Relaxed structures from a DFT study of interstitial H near the interface of Al2O3 on Si(001)

They can include metastable forms and reference structures, such as a clean host or a free molecule. Learned potentials proposed many of the starting structures, and made any amorphous part.

A periodic cell (Al54H5O93Si104, charge -1), relaxed in r2SCAN:
256
Lattice="10.8885 0 0 0 10.8885 0 0.0498 0.3116 31.9149" pbc="T T T"
O 9.28 1.174 0.154
O 1.353 4.106 0.192
O 3.92 6.811 0.287
Si 5.898 10.323 0.529
Si 8.21 2.36 0.561
Si 0.16 5.189 0.607
Si 5.074 5.712 0.625
Si 10.476 0.171 0.704
Si 7.623 8.644 0.747
Si 2.388 2.962 0.807
Si 2.95 8.034 0.753
Si 6.676 1.243 1.911
Si 9.435 3.995 1.854
Si 1.262 6.841 1.909
Si 6.701 6.843 1.926
Si 1.202 1.346 2.014
Si 3.996 4.134 2.013
Si 4.165 9.556 1.999
Si 9.337 9.552 2.063
Si 8.108 5.43 3.196
Si 5.359 2.689 3.253
Si 2.622 5.512 3.344
Si 10.782 8.164 3.282
Si 2.685 10.903 3.27
Si 8.037 0.037 3.422
Si 10.761 2.736 3.358
Si 5.407 8.166 3.406
Si 6.74 4.087 4.592
Si 9.439 6.79 4.634
Si 1.296 9.537 4.617
Si 4 1.382 4.665
Si 9.428 1.397 4.731
Si 1.267 4.117 4.675
Si 3.994 6.837 4.711
Si 6.73 9.538 4.767
Si 2.645 2.755 6.015
Si 8.077 2.781 6.04
Si 5.392 5.454 5.989
Si 10.811 5.477 6.032
Si 2.639 8.21 6.032
Si 8.125 8.167 6.045
Si 10.843 10.912 6.001
Si 5.352 10.926 6.063
Si 1.294 1.39 7.382
Si 6.734 1.41 7.402
Si 4.026 4.117 7.355
Si 9.454 4.127 7.397
Si 1.292 6.848 7.39
Si 6.74 6.816 7.383
Si 3.992 9.561 7.406
Si 9.495 9.558 7.37
Si 5.378 2.79 8.738
Si 10.82 2.757 8.74
Si 2.686 5.487 8.721
Si 5.386 8.202 8.735
Si 10.845 8.229 8.745
Si 8.137 10.932 8.726
Si 8.116 5.494 8.756
Si 2.648 10.929 8.757
Si 4.026 1.417 10.072
Si 9.475 1.402 10.13
Si 1.31 4.135 10.069
Si 6.757 4.134 10.106
Si 4.043 6.838 10.11
Si 9.475 6.891 10.09
Si 1.295 9.579 10.136
Si 6.773 9.572 10.077
Si 2.661 2.763 11.417
Si 10.853 5.534 11.406
Si 5.439 10.984 11.399
Si 8.094 2.769 11.476
Si 5.458 5.527 11.48
Si 2.678 8.207 11.456
Si 8.13 8.241 11.473
Si 10.833 10.94 11.52
Si 4.082 4.093 12.718
Si 9.463 4.21 12.738
Si 4.101 9.606 12.704
Si 1.329 1.439 12.842
Si 1.302 6.856 12.822
Si 6.756 1.397 12.873
Si 6.828 6.893 12.888
Si 9.439 9.599 12.893
Si 2.76 5.45 14.033
Si 10.782 2.876 14.084
Si 5.463 8.362 14.133
Si 2.783 10.916 14.095
Si 5.377 2.789 14.185
Si 10.806 8.209 14.209
Si 8.21 5.508 14.255
Si 8.088 10.965 14.32
Si 4.084 6.912 15.28
Si 1.381 4.134 15.389
Si 1.356 9.62 15.412
Si 9.447 1.6 15.55
Si 6.752 4.138 15.54
Si 4.046 1.399 15.58
Si 9.534 6.874 15.727
Si 6.702 9.616 15.763
Si 0.401 0.559 16.476
Si 2.12 2.234 16.59
Si 2.621 8.095 16.634
Si 5.622 5.843 16.661
Si 0.476 5.759 16.786
Si 7.912 2.711 17.036
Si 5.559 0.395 17.125
Si 7.915 8.036 17.072
O 1.532 6.972 17.221
O 6.804 6.812 17.352
O 6.937 1.36 17.524
H 4.8 5.301 17.757
O 3.588 8.709 17.761
H 0.084 0.284 17.903
O 2.236 2.345 18.247
O 0.412 4.993 18.231
O 8.249 3.38 18.443
O 8.486 8.724 18.419
O 5.172 0.37 18.76
Al 1.663 0.87 19.312
Al 1.13 3.637 19.26
O 1.602 10.044 19.259
Al 7.037 0.917 19.415
Al 3.773 8.327 19.434
O 2.582 4.706 19.52
O 5.486 7.716 19.513
O 8.803 0.65 19.592
O 0.386 2.07 19.691
Al 1.23 6.077 19.715
O 5.517 4.759 19.796
O 7.989 5.687 19.825
Al 6.326 6.254 19.909
Al 8.68 9.673 19.928
O 2.31 7.501 19.994
Al 7.634 3.845 20.12
O 10.753 7.236 20.064
O 6.604 2.339 20.305
Al 0.919 8.814 20.335
O 6.935 10.203 20.325
Al 4.469 0.214 20.451
O 2.935 1.073 20.533
Al 3.982 4.48 20.522
Al 9.852 1.65 20.62
O 0.41 4.704 20.603
Al 9.174 6.706 20.679
O 4.322 9.407 20.738
O 10.242 9.693 20.753
Al 6.079 8.718 20.986
O 9.098 3.193 21.114
O 8.16 8.179 21.088
O 4.198 3.09 21.579
O 6.144 6.762 21.677
O 5.265 0.781 21.937
O 3.48 5.553 21.948
O 10.641 0.993 22.046
Al 5.903 2.559 22.045
O 6.985 4.137 22.02
Al 2.911 1.942 22.074
Al 10.504 4.53 22.141
O 1.438 9.27 22.071
O 9.145 5.755 22.201
O 1.635 3.157 22.403
Al 10.703 10.095 22.491
Al 4.713 6.561 22.671
O 6.314 9.199 22.746
O 7.423 1.74 22.875
Al 8.386 3.189 22.932
Al 8.276 8.528 22.896
Al 6.749 10.991 22.898
Al 2.261 4.711 22.952
O 0.809 5.678 23.029
Al 7.305 5.65 23.067
O 10.068 8.365 23.133
O 4.05 8.047 23.229
O 8.466 10.311 23.205
O 2.226 0.908 23.304
O 10.134 3.248 23.395
Al 2.494 8.857 23.374
Al 0.519 1.896 23.468
O 5.351 2.815 23.909
O 5.575 5.665 23.878
Al 0.104 7.075 23.908
O 7.731 7.206 23.938
O 10.879 10.848 24.25
O 8.004 4.413 24.291
Al 5.043 9.246 24.271
O 3.091 4.255 24.431
O 1.543 7.925 24.53
O 5.804 10.894 24.482
Al 4.874 4.313 24.648
O 3.241 9.806 24.732
Al 9.238 10.584 24.816
Al 5.155 1.503 25.043
Al 2.156 0.5 25.093
O 1.114 2.167 25.232
O 10.314 6.188 25.265
O 3.514 1.618 25.571
Al 8.931 5.119 25.584
Al 7.479 7.764 25.633
O 5.78 8.344 25.609
O 8.609 9.142 25.615
Al 2.452 3.171 25.787
O 8.54 0.727 26.082
Al 2.096 8.593 26.162
O 4.731 4.576 26.402
O 5.967 2.173 26.477
O 7.853 6.21 26.473
O 1.982 5.008 26.613
O 1.6 10.365 26.57
O 3.558 7.599 26.717
O 9.987 4.292 26.768
Al 0.362 5.848 26.803
Al 3.594 5.874 26.951
O 0.787 7.619 26.98
Al 7.425 1.517 27.142
Al 8.249 9.925 27.268
Al 5.3 8.28 27.41
O 3.031 3.023 27.564
Al 4.918 3.078 27.618
O 7.311 8.438 27.592
O 9.915 9.919 27.813
Al 9.797 3.044 27.975
O 8.076 2.772 28.139
Al 0.64 10.818 28.059
Al 7.708 6.76 28.203
Al 10.657 8.339 28.226
O 7.115 11.041 28.183
O 10.836 1.647 28.347
O 5.792 6.749 28.331
O 4.757 9.627 28.294
Al 2.039 4.535 28.544
O 0.569 5.501 28.593
O 3.485 5.515 28.719
O 9.474 7.163 28.663
O 4.668 1.583 28.794
O 5.764 3.985 28.881
Al 2.964 1.885 28.995
O 0.966 9.236 29.064
Al 5.54 10.902 29.121
O 8.086 5.358 29.29
O 1.97 0.531 29.354
Al 5.115 5.556 29.42
Al 7.416 3.759 29.528
O 10.044 3.69 29.625
Al 9.922 5.584 29.608
O 1.942 3.2 29.671
Al 0.37 2.455 30.019
Al 1.567 10.037 30.457
O 5.681 10.879 30.863
O 7.549 3.143 31.112
O 5.563 5.527 31.068
O 10.411 6.084 31.193
H 8.134 8.582 31.288
O 2.707 9.168 31.328
O 0.204 10.507 31.39
H 0.639 1.972 31.456
H 3.193 2.565 31.64

A periodic cell (Al54H5O93Si104, charge +1), relaxed in r2SCAN:
256
Lattice="10.8885 0 0 0 10.8885 0 0.0498 0.3116 31.9149" pbc="T T T"
O 1.383 4.178 0.052
O 3.964 7.062 0.096
O 9.442 1.48 0.256
Si 0.182 5.243 0.522
Si 5.048 5.899 0.539
Si 5.956 10.369 0.506
Si 8.191 2.506 0.648
Si 10.598 0.418 0.698
Si 2.499 3.138 0.713
Si 7.693 8.718 0.663
Si 2.978 8.2 0.777
Si 1.314 6.899 1.837
Si 6.677 1.305 1.891
Si 9.469 4.134 1.864
Si 6.741 6.941 1.859
Si 9.474 9.621 1.892
Si 1.362 1.506 1.962
Si 4.039 4.31 1.982
Si 4.263 9.634 2.026
Si 2.777 0.119 3.243
Si 5.398 2.817 3.211
Si 8.144 5.561 3.179
Si 10.865 8.254 3.21
Si 8.157 0.115 3.317
Si 10.831 2.838 3.315
Si 2.655 5.621 3.33
Si 5.502 8.242 3.401
Si 4.062 1.501 4.639
Si 6.795 4.186 4.561
Si 9.495 6.916 4.593
Si 1.362 9.635 4.565
Si 9.506 1.476 4.675
Si 1.321 4.214 4.655
Si 4.054 6.93 4.688
Si 6.845 9.63 4.712
Si 0.014 0.102 5.965
Si 5.44 0.134 6
Si 2.696 2.849 5.998
Si 8.141 2.861 5.988
Si 5.44 5.536 5.967
Si 10.857 5.579 5.993
Si 2.699 8.309 5.997
Si 8.196 8.265 6.03
Si 4.08 4.202 7.34
Si 1.348 1.47 7.353
Si 6.801 1.495 7.366
Si 9.508 4.213 7.355
Si 1.35 6.938 7.356
Si 6.796 6.902 7.35
Si 9.562 9.647 7.355
Si 4.068 9.657 7.356
Si 2.711 0.119 8.719
Si 8.191 0.125 8.703
Si 10.87 2.837 8.708
Si 5.434 2.863 8.71
Si 2.733 5.57 8.697
Si 8.165 5.568 8.724
Si 0.015 8.306 8.724
Si 5.439 8.284 8.703
Si 4.08 1.49 10.047
Si 1.36 4.208 10.044
Si 9.527 1.482 10.107
Si 6.808 4.207 10.079
Si 4.093 6.919 10.083
Si 9.527 6.961 10.062
Si 6.825 9.647 10.052
Si 1.358 9.654 10.107
Si 5.485 0.161 11.379
Si 2.708 2.829 11.397
Si 10.896 5.598 11.383
Si 2.726 8.277 11.437
Si 8.176 8.303 11.45
Si 10.884 0.119 11.49
Si 8.138 2.839 11.456
Si 5.502 5.593 11.453
Si 4.129 4.157 12.701
Si 9.505 4.275 12.721
Si 4.148 9.672 12.689
Si 1.374 1.499 12.823
Si 1.345 6.919 12.799
Si 6.798 1.463 12.854
Si 6.87 6.95 12.867
Si 9.489 9.661 12.866
Si 2.799 5.509 14.013
Si 10.817 2.929 14.064
Si 5.499 8.41 14.116
Si 2.823 10.972 14.085
Si 5.418 2.847 14.177
Si 8.244 5.562 14.242
Si 10.845 8.262 14.19
Si 8.127 11.018 14.293
Si 4.12 6.963 15.274
Si 1.42 4.185 15.364
Si 1.403 9.657 15.402
Si 9.48 1.647 15.531
Si 6.794 4.188 15.542
Si 4.082 1.455 15.575
Si 9.569 6.927 15.712
Si 6.746 9.659 15.736
Si 0.442 0.604 16.44
Si 2.142 2.283 16.569
Si 2.649 8.123 16.643
Si 5.658 5.895 16.657
Si 0.5 5.793 16.765
Si 7.941 2.733 17.032
Si 5.589 0.417 17.101
Si 7.946 8.082 17.064
O 1.559 6.996 17.231
O 6.823 6.878 17.355
O 6.965 1.378 17.517
H 4.838 5.358 17.76
O 3.595 8.721 17.799
H 0.144 0.361 17.886
O 2.176 2.367 18.239
O 0.415 5.014 18.209
O 8.495 8.752 18.434
O 8.273 3.361 18.463
O 5.215 0.359 18.751
Al 1.64 0.864 19.28
Al 1.09 3.635 19.253
O 1.551 10.038 19.291
Al 7.047 0.908 19.395
O 2.544 4.694 19.549
Al 3.755 8.308 19.462
O 8.814 0.637 19.61
O 5.465 7.674 19.59
Al 1.201 6.082 19.686
O 0.398 2.059 19.78
O 5.497 4.728 19.805
O 7.974 5.657 19.832
Al 6.315 6.213 19.949
Al 8.686 9.674 19.946
O 2.289 7.492 20.023
Al 7.624 3.814 20.114
O 10.727 7.249 20.059
O 6.597 2.308 20.312
Al 4.478 0.214 20.43
Al 0.897 8.8 20.355
O 6.942 10.214 20.37
O 2.936 1.061 20.498
Al 3.958 4.456 20.516
O 0.342 4.726 20.574
Al 9.846 1.617 20.665
Al 9.155 6.691 20.661
O 4.315 9.411 20.744
O 10.223 9.685 20.83
Al 6.068 8.733 20.982
O 9.093 3.177 21.141
O 8.14 8.163 21.095
O 4.176 3.073 21.588
O 6.178 6.667 21.743
O 5.239 0.758 21.958
Al 2.873 1.936 22.026
Al 5.883 2.524 22.04
O 6.955 4.094 22.023
O 3.465 5.523 21.962
Al 10.451 4.53 22.108
O 1.426 9.211 22.119
O 10.549 0.969 22.163
O 9.107 5.764 22.21
O 1.585 3.164 22.356
Al 10.714 10.049 22.552
Al 4.719 6.481 22.696
O 6.299 9.166 22.752
O 7.409 1.706 22.89
Al 8.358 3.164 22.921
Al 2.225 4.7 22.935
Al 8.262 8.503 22.889
Al 6.73 10.964 22.905
Al 7.27 5.629 23.049
O 0.767 5.654 23.031
O 10.044 8.334 23.202
O 2.135 0.969 23.29
O 4.063 7.957 23.263
O 8.432 10.269 23.323
Al 0.507 1.983 23.427
O 10.11 3.285 23.415
Al 2.5 8.736 23.381
O 5.296 2.738 23.931
O 5.541 5.597 23.945
Al 0.075 7.021 23.933
O 7.722 7.21 23.975
O 7.963 4.387 24.258
Al 5.036 9.198 24.265
O 3.016 4.171 24.418
O 0.039 10.683 24.351
O 5.812 10.838 24.512
O 1.549 7.813 24.577
O 3.249 9.806 24.611
Al 4.801 4.23 24.653
Al 9.248 10.591 24.876
Al 2.05 0.349 24.988
Al 5.036 1.404 25.014
O 0.949 2.11 25.304
O 10.308 6.182 25.342
Al 8.91 5.095 25.508
O 3.387 1.518 25.565
Al 7.441 7.742 25.646
O 5.75 8.309 25.668
Al 2.368 3.092 25.783
O 8.466 9.287 25.822
O 8.843 1.117 26.031
Al 2.042 8.344 26.222
O 4.607 4.341 26.433
O 7.803 6.138 26.411
O 5.886 1.969 26.491
O 1.557 10.117 26.483
O 9.926 4.104 26.592
O 1.926 4.83 26.634
O 3.527 7.398 26.753
Al 0.309 5.649 26.861
Al 9.719 2.437 27.029
Al 7.376 1.343 27.072
Al 3.521 5.666 27.05
O 0.851 7.415 27.199
Al 5.225 8.061 27.427
O 2.892 2.815 27.621
Al 4.81 2.862 27.617
Al 8.272 9.581 27.579
O 7.263 8.196 27.769
Al 0.559 10.724 27.79
O 8.16 2.562 28.048
O 10.003 9.677 27.981
O 10.769 1.485 28.12
O 7.154 10.859 28.122
O 5.679 6.449 28.227
Al 7.662 6.491 28.159
O 4.756 9.392 28.38
Al 10.72 8.049 28.505
Al 1.957 4.162 28.644
O 0.448 5.056 28.604
O 9.464 6.868 28.557
O 4.567 1.326 28.731
O 3.378 5.213 28.808
Al 2.853 1.526 28.895
O 5.701 3.729 28.899
O 1.878 10.972 29.008
Al 5.523 10.718 29.115
O 8.066 5.097 29.216
Al 7.389 3.508 29.383
Al 5.048 5.328 29.429
Al 9.863 5.343 29.604
O 1.767 2.706 29.73
O 0.679 8.637 29.819
Al 0.167 1.989 29.883
O 10.021 3.409 30.032
Al 1.401 10 30.459
H 9.237 3.198 30.59
O 5.747 10.873 30.823
O 0.303 0.518 30.974
O 7.676 3.093 31.041
O 5.524 5.536 31.044
O 10.331 6.027 31.117
H 8.133 8.662 31.176
H 3.352 2.808 31.543
O 2.541 9.645 31.636

A periodic cell (Al54H5O93Si104, net moment 1 μB), relaxed in r2SCAN:
256
Lattice="10.8885 0 0 0 10.8885 0 0.0498 0.3116 31.9149" pbc="T T T"
O 1.493 4.346 0.121
O 9.093 1.229 0.207
O 3.921 7.115 0.18
Si 5.923 10.418 0.538
Si 10.554 0.574 0.592
Si 8.122 2.5 0.603
Si 0.191 5.287 0.552
Si 5.022 5.954 0.559
Si 7.69 8.782 0.705
Si 2.503 3.191 0.757
Si 2.919 8.268 0.785
Si 9.476 4.097 1.837
Si 1.273 6.96 1.883
Si 6.734 6.986 1.87
Si 9.495 9.725 1.878
Si 6.643 1.358 1.952
Si 1.326 1.541 1.964
Si 4.041 4.354 2.026
Si 4.221 9.684 2.055
Si 8.135 5.555 3.145
Si 10.814 8.319 3.226
Si 8.132 0.141 3.326
Si 2.731 0.161 3.266
Si 5.37 2.854 3.258
Si 10.815 2.857 3.329
Si 2.631 5.667 3.345
Si 5.466 8.269 3.405
Si 6.793 4.213 4.575
Si 9.472 6.923 4.58
Si 1.338 9.659 4.589
Si 4.036 1.522 4.666
Si 9.485 1.493 4.688
Si 1.307 4.234 4.664
Si 4.038 6.956 4.708
Si 6.826 9.651 4.715
Si 10.88 0.127 5.982
Si 5.42 0.153 6.011
Si 2.671 2.873 6.017
Si 8.13 2.886 6
Si 5.428 5.56 5.977
Si 10.836 5.605 5.995
Si 2.679 8.336 6.013
Si 8.169 8.274 6.025
Si 4.075 4.212 7.343
Si 1.334 1.483 7.366
Si 6.797 1.504 7.368
Si 9.505 4.225 7.363
Si 1.341 6.947 7.358
Si 6.786 6.913 7.36
Si 9.547 9.648 7.353
Si 4.06 9.67 7.367
Si 2.699 0.133 8.729
Si 8.18 0.131 8.706
Si 5.425 2.873 8.713
Si 10.858 2.851 8.72
Si 2.723 5.581 8.701
Si 8.154 5.582 8.731
Si 5.429 8.298 8.712
Si 10.89 8.316 8.726
Si 4.08 1.493 10.05
Si 1.359 4.212 10.047
Si 9.524 1.48 10.107
Si 6.807 4.206 10.08
Si 4.092 6.919 10.084
Si 9.525 6.963 10.065
Si 6.823 9.649 10.056
Si 1.354 9.654 10.107
Si 5.481 0.164 11.382
Si 2.706 2.835 11.4
Si 10.892 5.6 11.386
Si 2.722 8.277 11.438
Si 10.879 0.121 11.492
Si 8.135 2.839 11.458
Si 5.496 5.595 11.458
Si 8.173 8.306 11.454
Si 4.13 4.153 12.706
Si 9.507 4.269 12.721
Si 4.15 9.666 12.686
Si 1.375 1.497 12.819
Si 1.347 6.913 12.797
Si 6.798 1.461 12.852
Si 6.874 6.945 12.866
Si 9.489 9.659 12.868
Si 2.793 5.502 14.022
Si 10.818 2.924 14.069
Si 5.502 8.408 14.116
Si 2.825 10.971 14.077
Si 5.417 2.842 14.181
Si 8.244 5.553 14.244
Si 10.848 8.257 14.187
Si 8.124 11.017 14.293
Si 4.124 6.956 15.265
Si 1.42 4.169 15.375
Si 1.404 9.66 15.386
Si 9.478 1.641 15.529
Si 6.796 4.177 15.544
Si 4.081 1.446 15.57
Si 9.576 6.917 15.701
Si 6.746 9.662 15.733
Si 0.431 0.589 16.444
Si 2.144 2.262 16.583
Si 2.655 8.129 16.627
Si 5.659 5.888 16.655
Si 0.506 5.788 16.775
Si 7.939 2.722 17.045
Si 7.956 8.079 17.045
Si 5.583 0.417 17.113
O 1.557 7.006 17.175
O 6.836 6.876 17.298
O 6.957 1.374 17.514
H 4.853 5.354 17.769
O 3.604 8.716 17.781
H 0.109 0.298 17.867
O 2.224 2.345 18.24
O 0.437 5.017 18.215
O 8.515 8.741 18.401
O 8.285 3.36 18.461
O 5.194 0.363 18.745
Al 1.645 0.852 19.3
Al 1.101 3.625 19.258
O 1.545 10.028 19.261
Al 7.04 0.887 19.418
Al 3.773 8.277 19.444
O 8.804 0.617 19.593
O 2.55 4.676 19.56
O 5.478 7.645 19.554
O 0.371 2.053 19.679
Al 1.209 6.052 19.745
O 5.473 4.712 19.808
O 7.965 5.637 19.841
Al 8.675 9.642 19.934
Al 6.302 6.184 19.989
O 2.293 7.477 19.99
Al 7.647 3.797 20.141
O 10.734 7.21 20.076
O 6.605 2.304 20.31
Al 0.899 8.786 20.344
O 6.932 10.168 20.32
Al 4.464 11.083 20.438
O 2.926 1.049 20.514
Al 9.852 1.612 20.622
Al 3.952 4.436 20.552
O 0.348 4.682 20.589
Al 9.162 6.651 20.692
O 4.316 9.386 20.717
O 10.216 9.642 20.784
Al 6.066 8.694 20.982
O 9.098 3.149 21.139
O 8.131 8.127 21.084
O 4.18 3.046 21.606
O 6.139 6.673 21.738
O 5.262 0.739 21.93
O 10.642 0.942 22.034
O 6.969 4.081 22.036
O 3.453 5.509 21.977
Al 2.867 1.915 22.059
Al 5.89 2.513 22.06
Al 10.484 4.465 22.149
O 1.424 9.216 22.092
O 9.127 5.706 22.216
O 1.588 3.127 22.383
Al 10.689 10.045 22.506
Al 4.697 6.487 22.72
O 6.274 9.15 22.74
O 7.413 1.684 22.886
Al 8.258 8.464 22.89
Al 6.723 10.942 22.905
Al 8.371 3.136 22.955
Al 2.226 4.665 22.969
O 0.771 5.626 23.054
Al 7.278 5.595 23.09
O 10.048 8.313 23.161
O 8.413 10.237 23.243
O 2.208 0.879 23.298
O 4.031 7.975 23.251
O 10.117 3.186 23.421
Al 2.479 8.786 23.394
Al 0.478 1.822 23.49
O 5.346 2.756 23.942
O 5.548 5.591 23.94
O 7.708 7.163 23.949
Al 0.07 7.015 23.95
O 10.813 10.823 24.236
O 8.004 4.365 24.295
Al 5.034 9.193 24.272
O 3.051 4.18 24.431
O 5.8 10.842 24.494
O 1.516 7.867 24.567
Al 4.825 4.235 24.688
O 3.258 9.774 24.701
Al 9.197 10.5 24.836
Al 2.195 0.448 25.059
Al 5.144 1.443 25.068
O 1.097 2.077 25.255
O 10.304 6.171 25.35
O 3.504 1.576 25.617
Al 8.916 5.076 25.592
Al 7.463 7.703 25.646
O 5.773 8.31 25.634
O 8.633 9.056 25.689
Al 2.389 3.147 25.816
O 8.592 0.616 26.178
Al 2.059 8.471 26.194
O 7.768 6.116 26.437
O 1.516 10.255 26.445
O 5.94 2.049 26.537
O 4.606 4.408 26.453
O 1.907 4.904 26.613
O 3.535 7.476 26.726
O 9.914 4.247 26.81
Al 0.313 5.774 26.924
Al 3.485 5.745 27.02
Al 7.405 1.392 27.183
O 0.856 7.544 27.166
Al 5.256 8.151 27.41
Al 8.298 9.79 27.354
O 2.88 2.89 27.635
Al 4.823 2.92 27.663
O 7.318 8.322 27.656
Al 0.494 10.914 27.758
O 10.01 9.772 27.943
Al 9.732 2.997 28.001
O 8.014 2.672 28.172
Al 7.671 6.619 28.166
O 7.116 10.912 28.231
O 10.768 1.612 28.264
O 5.723 6.593 28.266
O 4.743 9.465 28.365
O 9.497 6.913 28.506
Al 10.699 8.168 28.465
Al 1.99 4.248 28.691
O 0.553 5.248 28.68
O 4.539 1.394 28.763
O 3.393 5.328 28.784
Al 2.808 1.576 28.901
O 5.67 3.838 28.938
O 1.871 10.989 28.975
Al 5.515 10.779 29.134
O 8.006 5.265 29.301
Al 5.051 5.447 29.41
Al 7.347 3.665 29.533
Al 9.859 5.431 29.619
O 9.916 3.533 29.692
O 1.818 2.801 29.779
O 0.626 8.612 29.863
Al 0.169 2.24 30.217
Al 1.352 10.016 30.412
O 5.667 10.899 30.874
O 0.259 0.478 30.958
O 5.462 5.633 31.054
O 7.406 3.231 31.179
O 10.298 6.042 31.178
H 8.103 8.713 31.219
H 3.36 2.849 31.608
O 2.493 9.676 31.623
H 0.191 2.637 31.813
